Relaxed point defects in Rb3Cs2Sr2Ta2O8F3 (C2)

Each is one defect in a periodic cell, named by the atoms that it adds and removes. Nearby atoms may have rearranged, and its site needn't be the most stable one. Unless it was free, the lattice is the bulk crystal's, which may come from another functional.

Ba in place of one Rb atom (BaCs6F9O24Rb8Sr6Ta6, charge +1), loosely relaxed in r2SCAN:
60
Lattice="5.6098 -9.641 0.0053 5.6098 9.641 0.0053 -3.7087 0 13.2669" pbc="T T T"
Rb 5.682 -3.439 0.031
F 8.278 -1.9 0.036
F 2.486 1.205 0.004
Rb 5.618 2.984 0.032
F 8.116 4.471 0.034
F 5.606 6.4 0.032
Rb 5.5 9.421 0.101
Sr 7.473 -0.172 1.548
Sr 1.857 3.025 1.523
Sr 1.859 -3.377 1.558
Cs 3.714 -6.561 2.463
Cs 3.716 -0.149 2.482
Cs 3.725 6.287 2.488
O 6.452 -4.71 2.658
O 6.417 1.714 2.66
O 0.841 -1.514 2.856
O 3.805 -3.317 3.086
O 6.373 -1.723 3.117
O 9.425 -0.086 3.116
O 3.779 3.125 3.072
O 6.371 4.696 3.121
O 0.767 1.475 3.15
Ta 5.6 -3.352 3.61
Ta 5.57 3.08 3.607
Ta -0.032 -0.11 3.707
Rb 1.805 -3.239 5.204
Rb 7.272 0.111 5.205
Rb 1.752 3.345 5.228
O 5.796 -3.712 5.397
O 5.753 2.73 5.396
O 0.08 -0.329 5.555
O 1.854 -3.755 7.888
O 7.205 -0.398 7.897
O 1.563 2.462 7.901
Rb 5.708 -3.022 8.032
Rb 5.901 3.284 8.049
Ba 0.227 0.154 8.064
Ta 1.925 -3.258 9.642
Ta 1.89 3.042 9.635
Ta 7.599 -0.082 9.65
O 1.131 -1.56 9.897
O -1.745 0.01 9.894
O 3.695 3.097 10.102
O 1.108 4.681 10.053
O 6.838 1.519 10.23
O 3.686 -3.186 10.258
O 1.014 -4.541 10.639
O 1.058 1.717 10.637
O 6.876 -1.472 10.659
Cs 3.781 -6.484 10.82
Cs 3.859 -0.103 10.826
Cs 3.752 6.249 10.811
Sr 5.689 -3.37 11.727
Sr 5.641 3.096 11.728
Sr 0.014 -0.2 11.758
F 1.894 -6.407 13.246
F -0.66 -1.991 13.202
F 1.91 -0.089 13.229
F 4.925 1.309 13.231
F -0.659 4.474 13.201

Ba in place of one Rb atom (BaCs6F9O24Rb8Sr6Ta6, charge -1), relaxed in r2SCAN:
60
Lattice="5.6098 -9.641 0.0053 5.6098 9.641 0.0053 -3.7087 0 13.2669" pbc="T T T"
Rb 5.696 -3.39 0.008
F 2.49 1.216 0.006
F 8.304 -1.901 0.071
F 8.137 4.473 0.076
F 5.605 6.359 0.056
Rb 5.503 9.462 0.086
Sr 7.482 -0.149 1.538
Sr 1.874 3.056 1.508
Sr 1.868 -3.365 1.563
Cs 3.728 -6.534 2.53
Cs 3.724 -0.126 2.506
O 6.484 -4.659 2.612
O 6.433 1.767 2.569
Cs 3.75 6.312 2.558
O 0.863 -1.482 2.794
O 3.825 -3.306 3.048
O 3.801 3.141 3.024
O 6.372 -1.684 3.089
O 9.45 -0.081 3.05
O 0.783 1.494 3.077
O 6.386 4.718 3.132
Ta 5.618 -3.322 3.583
Ta 5.587 3.088 3.58
Ta -0.01 -0.085 3.663
Rb 1.825 -3.206 5.285
Rb 7.34 0.102 5.307
O 5.764 2.65 5.343
Rb 1.761 3.36 5.293
O 5.819 -3.695 5.358
O 0.13 -0.329 5.49
O 1.966 -3.805 7.934
O 1.641 2.452 7.922
Rb 5.617 -3.062 7.983
O 7.041 -0.415 7.968
Ba 0.196 0.185 7.973
Rb 5.961 3.265 7.976
Ta 1.924 -3.242 9.666
Ta 7.575 -0.085 9.678
Ta 1.892 3.056 9.651
O 1.1 -1.56 9.919
O -1.769 -0.056 9.92
O 1.097 4.693 10.077
O 3.671 3.097 10.216
O 6.85 1.513 10.319
O 3.651 -3.157 10.376
Cs 3.774 -6.469 10.742
O 1.002 -4.523 10.663
O 6.863 -1.448 10.736
O 1.026 1.75 10.657
Cs 3.75 6.271 10.732
Cs 3.863 -0.08 10.759
Sr 5.699 -3.361 11.737
Sr 0.003 -0.19 11.723
Sr 5.646 3.122 11.739
F -0.668 -1.971 13.201
F 1.911 -0.126 13.215
F 4.923 1.319 13.219
F -0.64 4.468 13.181
F 1.892 -6.381 13.269
Rb 1.933 3.015 13.263

Ba in place of one Rb atom (BaCs6F9O24Rb8Sr6Ta6, atomic moments summing to 0.2 μB), loosely relaxed in r2SCAN:
60
Lattice="5.6098 -9.641 0.0053 5.6098 9.641 0.0053 -3.7087 0 13.2669" pbc="T T T"
Rb 5.686 -3.422 0.009
F 8.281 -1.903 0.041
Rb 5.628 2.984 0.01
F 8.117 4.466 0.045
F 5.601 6.395 0.034
Rb 5.495 9.43 0.078
Sr 7.476 -0.161 1.541
Sr 1.858 3.035 1.5
Sr 1.864 -3.378 1.553
Cs 3.719 -6.554 2.506
Cs 3.718 -0.139 2.479
Cs 3.733 6.297 2.489
O 6.467 -4.685 2.626
O 6.412 1.725 2.638
O 0.857 -1.513 2.819
O 3.773 3.137 3.036
O 3.817 -3.307 3.067
O 6.378 -1.7 3.095
O 9.445 -0.104 3.07
O 0.78 1.467 3.096
O 6.365 4.702 3.108
Ta 5.615 -3.333 3.587
Ta 5.558 3.086 3.589
Ta -0.016 -0.111 3.676
Rb 1.837 -3.256 5.226
Rb 1.686 3.33 5.241
Rb 7.352 0.172 5.269
O 5.832 -3.685 5.369
O 5.704 2.727 5.374
O 0.124 -0.358 5.51
O 1.832 -3.743 7.899
O 7.112 -0.471 7.927
O 1.67 2.465 7.9
Rb 5.637 -3.073 8.008
Ba 0.15 0.25 7.99
Rb 6.011 3.246 8.02
Ta 1.901 -3.242 9.65
Ta 1.915 3.045 9.639
Ta 7.579 -0.111 9.654
O 1.089 -1.558 9.91
O -1.771 -0.077 9.934
O 3.708 3.102 10.148
O 1.125 4.683 10.064
O 3.66 -3.165 10.283
O 6.827 1.484 10.274
O 1.063 1.717 10.626
Cs 3.775 -6.492 10.75
O 1.008 -4.537 10.651
O 6.853 -1.481 10.69
Cs 3.856 -0.099 10.795
Cs 3.756 6.264 10.788
Sr 5.683 -3.377 11.716
Sr 0.007 -0.198 11.734
Sr 5.648 3.099 11.729
F -0.657 -1.986 13.204
F 1.908 -0.096 13.223
F 4.913 1.317 13.228
F -0.649 4.468 13.185
F 1.887 -6.395 13.255
F -1.217 1.212 13.265

Ba in place of one Rb atom (BaCs6F9O24Rb8Sr6Ta6, charge +1), loosely relaxed in HSE06:
60
Lattice="5.6098 -9.641 0.0053 5.6098 9.641 0.0053 -3.7087 0 13.2669" pbc="T T T"
Rb 5.678 -3.441 0.032
F 8.283 -1.902 0.039
F 2.493 1.207 0.015
Rb 5.621 2.982 0.038
F 8.121 4.47 0.036
F 5.607 6.396 0.03
Rb 5.498 9.417 0.081
Sr 1.855 3.029 1.536
Sr 1.858 -3.376 1.566
Sr 7.473 -0.171 1.559
Cs 3.709 -6.558 2.481
Cs 3.718 -0.154 2.504
Cs 3.726 6.28 2.502
O 6.449 -4.703 2.667
O 6.414 1.716 2.672
O 0.837 -1.503 2.866
O 3.812 -3.316 3.089
O 6.369 -1.729 3.123
O 9.44 -0.084 3.122
O 3.787 3.127 3.074
O 6.365 4.69 3.125
O 0.762 1.468 3.166
Ta 5.6 -3.352 3.617
Ta 5.57 3.078 3.613
Ta -0.029 -0.111 3.73
Rb 1.806 -3.251 5.208
Rb 7.268 0.112 5.217
Rb 1.755 3.354 5.236
O 5.793 -3.708 5.397
O 5.745 2.732 5.396
O 0.078 -0.326 5.574
O 1.858 -3.746 7.886
O 7.206 -0.396 7.893
O 1.569 2.459 7.888
Rb 5.71 -3.025 8.012
Rb 5.901 3.284 8.029
Ba 0.218 0.182 8.079
Ta 1.924 -3.257 9.636
Ta 7.604 -0.081 9.638
Ta 1.886 3.034 9.618
O 1.132 -1.562 9.879
O -1.75 0.005 9.89
O 1.111 4.671 10.035
O 3.685 3.097 10.089
O 6.842 1.514 10.217
O 3.678 -3.184 10.251
O 1.019 -4.539 10.627
O 6.879 -1.465 10.643
O 1.065 1.722 10.631
Cs 3.782 -6.499 10.807
Cs 3.859 -0.107 10.823
Cs 3.753 6.244 10.797
Sr 5.693 -3.368 11.716
Sr 5.641 3.095 11.721
Sr 0.018 -0.191 11.75
F -0.667 -1.983 13.202
F 1.908 -0.092 13.237
F 4.916 1.309 13.232
F -0.665 4.474 13.197
F 1.893 -6.416 13.252

Ba in place of one Rb atom (BaCs6F9O24Rb8Sr6Ta6, atomic moments summing to 0.2 μB), loosely relaxed in HSE06:
60
Lattice="5.6098 -9.641 0.0053 5.6098 9.641 0.0053 -3.7087 0 13.2669" pbc="T T T"
Rb 5.683 -3.424 0.009
F 8.284 -1.905 0.043
F 2.5 1.212 0.006
Rb 5.63 2.983 0.017
F 8.125 4.465 0.047
F 5.603 6.386 0.031
Rb 5.495 9.428 0.066
Sr 1.854 3.038 1.512
Sr 1.865 -3.379 1.559
Sr 7.478 -0.159 1.554
Cs 3.716 -6.557 2.535
Cs 3.721 -0.145 2.5
Cs 3.733 6.291 2.502
O 6.464 -4.676 2.632
O 6.407 1.727 2.651
O 0.857 -1.506 2.821
O 3.778 3.139 3.037
O 3.824 -3.301 3.073
O 6.376 -1.702 3.102
O 9.46 -0.11 3.081
O 0.783 1.456 3.114
O 6.356 4.7 3.118
Ta 5.616 -3.33 3.591
Ta 5.555 3.086 3.592
Ta -0.009 -0.119 3.695
Rb 1.837 -3.266 5.232
Rb 7.352 0.185 5.293
Rb 1.676 3.341 5.25
O 5.832 -3.675 5.367
O 5.682 2.731 5.373
O 0.144 -0.375 5.525
O 1.839 -3.727 7.896
O 7.1 -0.481 7.93
O 1.686 2.465 7.89
Rb 5.637 -3.086 7.988
Ba 0.136 0.285 7.998
Rb 6.035 3.247 7.995
Ta 1.901 -3.236 9.643
Ta 7.573 -0.115 9.648
Ta 1.915 3.037 9.626
O 1.096 -1.557 9.898
O -1.784 -0.088 9.925
O 1.132 4.676 10.04
O 3.7 3.104 10.143
O 3.655 -3.16 10.273
O 6.823 1.477 10.261
O 1.01 -4.529 10.639
O 1.067 1.727 10.623
Cs 3.774 -6.507 10.725
O 6.85 -1.476 10.684
Cs 3.852 -0.099 10.785
Cs 3.754 6.263 10.77
Sr 5.685 -3.378 11.706
Sr 0.01 -0.19 11.72
Sr 5.65 3.099 11.723
F -0.662 -1.979 13.2
F 1.906 -0.098 13.23
F 4.906 1.316 13.228
F -0.657 4.466 13.179
F 1.886 -6.403 13.258

Ba in place of one Rb atom (BaCs6F9O24Rb8Sr6Ta6, charge -1), loosely relaxed in HSE06:
60
Lattice="5.6098 -9.641 0.0053 5.6098 9.641 0.0053 -3.7087 0 13.2669" pbc="T T T"
Rb 5.694 -3.391 0.005
F 2.499 1.216 0.014
F 5.608 6.352 0.049
F 8.309 -1.903 0.077
F 8.143 4.473 0.074
Rb 5.503 9.459 0.078
Sr 7.482 -0.149 1.546
Sr 1.872 3.058 1.515
Sr 1.867 -3.365 1.568
Cs 3.724 -6.533 2.55
Cs 3.723 -0.128 2.53
O 6.48 -4.653 2.615
O 6.429 1.767 2.576
Cs 3.751 6.309 2.574
O 0.861 -1.472 2.794
O 3.805 3.144 3.027
O 3.829 -3.3 3.051
O 6.37 -1.686 3.095
O 9.461 -0.076 3.054
O 0.781 1.492 3.085
O 6.382 4.714 3.138
Ta 5.616 -3.32 3.58
Ta 5.586 3.088 3.576
Ta -0.006 -0.084 3.667
O 5.816 -3.687 5.35
Rb 1.821 -3.209 5.305
Rb 7.34 0.105 5.328
O 5.754 2.652 5.334
Rb 1.762 3.369 5.312
O 0.138 -0.323 5.491
O 1.974 -3.802 7.943
O 1.645 2.454 7.925
Rb 5.961 3.267 7.949
Rb 5.615 -3.063 7.96
O 7.036 -0.416 7.975
Ba 0.194 0.193 7.97
Ta 1.924 -3.243 9.67
Ta 7.573 -0.088 9.677
Ta 1.889 3.05 9.651
O 1.104 -1.566 9.914
O -1.779 -0.057 9.918
O 1.103 4.687 10.066
O 3.664 3.1 10.209
O 6.849 1.509 10.306
O 3.646 -3.158 10.375
Cs 3.78 -6.483 10.72
O 1.007 -4.525 10.657
O 6.863 -1.444 10.732
Cs 3.858 -0.086 10.748
O 1.034 1.753 10.657
Cs 3.757 6.274 10.709
Sr 5.699 -3.361 11.73
Sr 0.005 -0.186 11.715
Sr 5.647 3.117 11.734
F -0.674 -1.967 13.199
F 1.909 -0.129 13.221
F 4.915 1.317 13.219
F -0.646 4.467 13.177
F 1.892 -6.389 13.269
Rb 1.934 3.014 13.266
